Relaxed surfaces of Pd9Mn2I (P-4m2)

Miller indices refer to the conventional cell with roughly a = 3.9 Å, c = 26.1 Å. A slab's termination, or an adsorbate's site, needn't be the most stable one. Unless it was free, the lattice is the bulk crystal's, which may come from another functional.

A (001) slab (4 I, 8 Mn and 36 Pd atoms), relaxed in RPBE:
48
Lattice="3.9434 0 0 0 3.9434 0 0 0 63.587" pbc="T T F"
I 1.972 0 5.417
Pd 0 0 7.392
Pd 1.972 1.972 7.37
Pd 1.972 0 9.394
Pd 0 1.972 9.48
Pd 0 0 11.42
Mn 1.972 1.972 11.408
Pd 1.972 0 13.419
Pd 0 1.972 13.402
Mn 0 0 15.414
Pd 1.972 1.972 15.408
Pd 1.972 0 17.402
Pd 0 1.972 17.406
Mn 0 0 19.394
Pd 1.972 1.972 19.399
Pd 1.972 0 21.405
Pd 0 1.972 21.388
Pd 0 0 23.387
Mn 1.972 1.972 23.399
Pd 1.972 0 25.327
Pd 0 1.972 25.412
Pd 0 0 27.415
Pd 1.972 1.972 27.436
I 0 1.972 29.389
I 1.972 0 34.197
Pd 1.972 1.972 36.15
Pd 0 0 36.172
Pd 1.972 0 38.174
Pd 0 1.972 38.259
Pd 0 0 40.199
Mn 1.972 1.972 40.187
Pd 1.972 0 42.198
Pd 0 1.972 42.181
Mn 0 0 44.193
Pd 1.972 1.972 44.188
Pd 1.972 0 46.181
Pd 0 1.972 46.185
Mn 0 0 48.174
Pd 1.972 1.972 48.179
Pd 1.972 0 50.185
Pd 0 1.972 50.168
Pd 0 0 52.168
Mn 1.972 1.972 52.18
Pd 1.972 0 54.108
Pd 0 1.972 54.193
Pd 0 0 56.196
Pd 1.972 1.972 56.218
I 0 1.972 58.171

A (001) slab with H added as an adsorbate (1 H, 8 I, 16 Mn and 72 Pd atoms, net moment 0.2 μB), relaxed in RPBE with the first 90 atoms held:
97
Lattice="3.9434 3.9434 0 -3.9434 3.9434 0 0 0 63.587" pbc="T T F"
I -1.972 3.943 4.167
I 1.972 3.943 4.167
Pd 0 0 6.142
Pd -1.972 1.972 6.12
Pd 1.972 1.972 6.12
Pd 0 3.943 6.142
Pd -1.972 3.943 8.144
Pd 1.972 3.943 8.144
Pd 0 1.972 8.23
Pd 0 5.915 8.23
Pd 0 0 10.17
Mn -1.972 1.972 10.158
Mn 1.972 1.972 10.158
Pd 0 3.943 10.17
Pd 0 1.972 12.152
Pd -1.972 3.943 12.169
Pd 1.972 3.943 12.169
Pd 0 5.915 12.152
Mn 0 0 14.164
Pd -1.972 1.972 14.158
Pd 1.972 1.972 14.158
Mn 0 3.943 14.164
Pd 0 1.972 16.156
Pd -1.972 3.943 16.152
Pd 1.972 3.943 16.152
Pd 0 5.915 16.156
Mn 0 0 18.144
Pd -1.972 1.972 18.149
Pd 1.972 1.972 18.149
Mn 0 3.943 18.144
Pd 0 1.972 20.138
Pd 0 5.915 20.138
Pd -1.972 3.943 20.155
Pd 1.972 3.943 20.155
Pd 0 0 22.137
Mn -1.972 1.972 22.149
Mn 1.972 1.972 22.149
Pd 0 3.943 22.137
Pd -1.972 3.943 24.077
Pd 1.972 3.943 24.077
Pd 0 1.972 24.162
Pd 0 5.915 24.162
Pd 0 0 26.165
Pd -1.972 1.972 26.186
Pd 1.972 1.972 26.186
Pd 0 3.943 26.165
I 0 1.972 28.139
I 0 5.915 28.139
I -1.972 3.943 32.947
I 1.972 3.943 32.947
Pd 0 0 34.922
Pd -1.972 1.972 34.9
Pd 1.972 1.972 34.9
Pd 0 3.943 34.922
Pd -1.972 3.943 36.924
Pd 1.972 3.943 36.924
Pd 0 1.972 37.009
Pd 0 5.915 37.009
Pd 0 0 38.949
Mn -1.972 1.972 38.937
Mn 1.972 1.972 38.937
Pd 0 3.943 38.949
Pd 0 1.972 40.931
Pd -1.972 3.943 40.948
Pd 1.972 3.943 40.948
Pd 0 5.915 40.931
Mn 0 0 42.943
Pd -1.972 1.972 42.938
Pd 1.972 1.972 42.938
Mn 0 3.943 42.943
Pd 0 1.972 44.935
Pd -1.972 3.943 44.931
Pd 1.972 3.943 44.931
Pd 0 5.915 44.935
Mn 0 0 46.924
Pd -1.972 1.972 46.929
Pd 1.972 1.972 46.929
Mn 0 3.943 46.924
Pd 0 1.972 48.918
Pd -1.972 3.943 48.935
Pd 1.972 3.943 48.935
Pd 0 5.915 48.918
Pd 0 0 50.918
Mn -1.972 1.972 50.93
Mn 1.972 1.972 50.93
Pd 0 3.943 50.918
Pd 0 1.972 52.943
Pd -1.972 3.943 52.858
Pd 1.972 3.943 52.858
Pd 0 5.915 52.943
H -1.972 3.943 54.821
Pd -1.972 1.985 55.003
Pd 0.018 3.943 54.982
Pd 3.925 3.943 54.982
Pd -1.972 5.902 55.003
I 0 1.972 56.997
I 0 5.915 56.997

A (001) slab with CO added as an adsorbate (1 C, 8 I, 16 Mn, 1 O and 72 Pd atoms), relaxed in RPBE with the first 90 atoms held:
98
Lattice="3.9434 3.9434 0 -3.9434 3.9434 0 0 0 63.587" pbc="T T F"
I -1.972 3.943 4.167
I 1.972 3.943 4.167
Pd 0 0 6.142
Pd -1.972 1.972 6.12
Pd 1.972 1.972 6.12
Pd 0 3.943 6.142
Pd -1.972 3.943 8.144
Pd 1.972 3.943 8.144
Pd 0 1.972 8.23
Pd 0 5.915 8.23
Pd 0 0 10.17
Mn -1.972 1.972 10.158
Mn 1.972 1.972 10.158
Pd 0 3.943 10.17
Pd 0 1.972 12.152
Pd -1.972 3.943 12.169
Pd 1.972 3.943 12.169
Pd 0 5.915 12.152
Mn 0 0 14.164
Pd -1.972 1.972 14.158
Pd 1.972 1.972 14.158
Mn 0 3.943 14.164
Pd 0 1.972 16.156
Pd -1.972 3.943 16.152
Pd 1.972 3.943 16.152
Pd 0 5.915 16.156
Mn 0 0 18.144
Pd -1.972 1.972 18.149
Pd 1.972 1.972 18.149
Mn 0 3.943 18.144
Pd 0 1.972 20.138
Pd 0 5.915 20.138
Pd -1.972 3.943 20.155
Pd 1.972 3.943 20.155
Pd 0 0 22.137
Mn -1.972 1.972 22.149
Mn 1.972 1.972 22.149
Pd 0 3.943 22.137
Pd -1.972 3.943 24.077
Pd 1.972 3.943 24.077
Pd 0 1.972 24.162
Pd 0 5.915 24.162
Pd 0 0 26.165
Pd -1.972 1.972 26.186
Pd 1.972 1.972 26.186
Pd 0 3.943 26.165
I 0 1.972 28.139
I 0 5.915 28.139
I -1.972 3.943 32.947
I 1.972 3.943 32.947
Pd 0 0 34.922
Pd -1.972 1.972 34.9
Pd 1.972 1.972 34.9
Pd 0 3.943 34.922
Pd -1.972 3.943 36.924
Pd 1.972 3.943 36.924
Pd 0 1.972 37.009
Pd 0 5.915 37.009
Pd 0 0 38.949
Mn -1.972 1.972 38.937
Mn 1.972 1.972 38.937
Pd 0 3.943 38.949
Pd 0 1.972 40.931
Pd -1.972 3.943 40.948
Pd 1.972 3.943 40.948
Pd 0 5.915 40.931
Mn 0 0 42.943
Pd -1.972 1.972 42.938
Pd 1.972 1.972 42.938
Mn 0 3.943 42.943
Pd 0 1.972 44.935
Pd -1.972 3.943 44.931
Pd 1.972 3.943 44.931
Pd 0 5.915 44.935
Mn 0 0 46.924
Pd -1.972 1.972 46.929
Pd 1.972 1.972 46.929
Mn 0 3.943 46.924
Pd 0 1.972 48.918
Pd -1.972 3.943 48.935
Pd 1.972 3.943 48.935
Pd 0 5.915 48.918
Pd 0 0 50.918
Mn -1.972 1.972 50.93
Mn 1.972 1.972 50.93
Pd 0 3.943 50.918
Pd 0 1.972 52.943
Pd -1.972 3.943 52.858
Pd 1.972 3.943 52.858
Pd 0 5.915 52.943
Pd 0 0 54.945
Pd 0 3.944 54.945
Pd -1.972 1.972 54.965
Pd 1.972 1.972 54.965
I 0 1.971 56.924
I 0 5.918 56.929
C 0 0.715 61.431
O 0 1.851 61.527

A (001) slab (8 I, 16 Mn and 72 Pd atoms), relaxed in RPBE with the first 90 atoms held:
96
Lattice="3.9434 3.9434 0 -3.9434 3.9434 0 0 0 63.587" pbc="T T F"
I -1.972 3.943 4.167
I 1.972 3.943 4.167
Pd 0 0 6.142
Pd -1.972 1.972 6.12
Pd 1.972 1.972 6.12
Pd 0 3.943 6.142
Pd -1.972 3.943 8.144
Pd 1.972 3.943 8.144
Pd 0 1.972 8.23
Pd 0 5.915 8.23
Pd 0 0 10.17
Mn -1.972 1.972 10.158
Mn 1.972 1.972 10.158
Pd 0 3.943 10.17
Pd 0 1.972 12.152
Pd -1.972 3.943 12.169
Pd 1.972 3.943 12.169
Pd 0 5.915 12.152
Mn 0 0 14.164
Pd -1.972 1.972 14.158
Pd 1.972 1.972 14.158
Mn 0 3.943 14.164
Pd 0 1.972 16.156
Pd -1.972 3.943 16.152
Pd 1.972 3.943 16.152
Pd 0 5.915 16.156
Mn 0 0 18.144
Pd -1.972 1.972 18.149
Pd 1.972 1.972 18.149
Mn 0 3.943 18.144
Pd 0 1.972 20.138
Pd 0 5.915 20.138
Pd -1.972 3.943 20.155
Pd 1.972 3.943 20.155
Pd 0 0 22.137
Mn -1.972 1.972 22.149
Mn 1.972 1.972 22.149
Pd 0 3.943 22.137
Pd -1.972 3.943 24.077
Pd 1.972 3.943 24.077
Pd 0 1.972 24.162
Pd 0 5.915 24.162
Pd 0 0 26.165
Pd -1.972 1.972 26.186
Pd 1.972 1.972 26.186
Pd 0 3.943 26.165
I 0 1.972 28.139
I 0 5.915 28.139
I -1.972 3.943 32.947
I 1.972 3.943 32.947
Pd 0 0 34.922
Pd -1.972 1.972 34.9
Pd 1.972 1.972 34.9
Pd 0 3.943 34.922
Pd -1.972 3.943 36.924
Pd 1.972 3.943 36.924
Pd 0 1.972 37.009
Pd 0 5.915 37.009
Pd 0 0 38.949
Mn -1.972 1.972 38.937
Mn 1.972 1.972 38.937
Pd 0 3.943 38.949
Pd 0 1.972 40.931
Pd -1.972 3.943 40.948
Pd 1.972 3.943 40.948
Pd 0 5.915 40.931
Mn 0 0 42.943
Pd -1.972 1.972 42.938
Pd 1.972 1.972 42.938
Mn 0 3.943 42.943
Pd 0 1.972 44.935
Pd -1.972 3.943 44.931
Pd 1.972 3.943 44.931
Pd 0 5.915 44.935
Mn 0 0 46.924
Pd -1.972 1.972 46.929
Pd 1.972 1.972 46.929
Mn 0 3.943 46.924
Pd 0 1.972 48.918
Pd -1.972 3.943 48.935
Pd 1.972 3.943 48.935
Pd 0 5.915 48.918
Pd 0 0 50.918
Mn -1.972 1.972 50.93
Mn 1.972 1.972 50.93
Pd 0 3.943 50.918
Pd 0 1.972 52.943
Pd -1.972 3.943 52.858
Pd 1.972 3.943 52.858
Pd 0 5.915 52.943
Pd 0 0 54.945
Pd 0 3.944 54.945
Pd -1.972 1.972 54.965
Pd 1.972 1.972 54.965
I 0 1.971 56.924
I 0 5.918 56.929
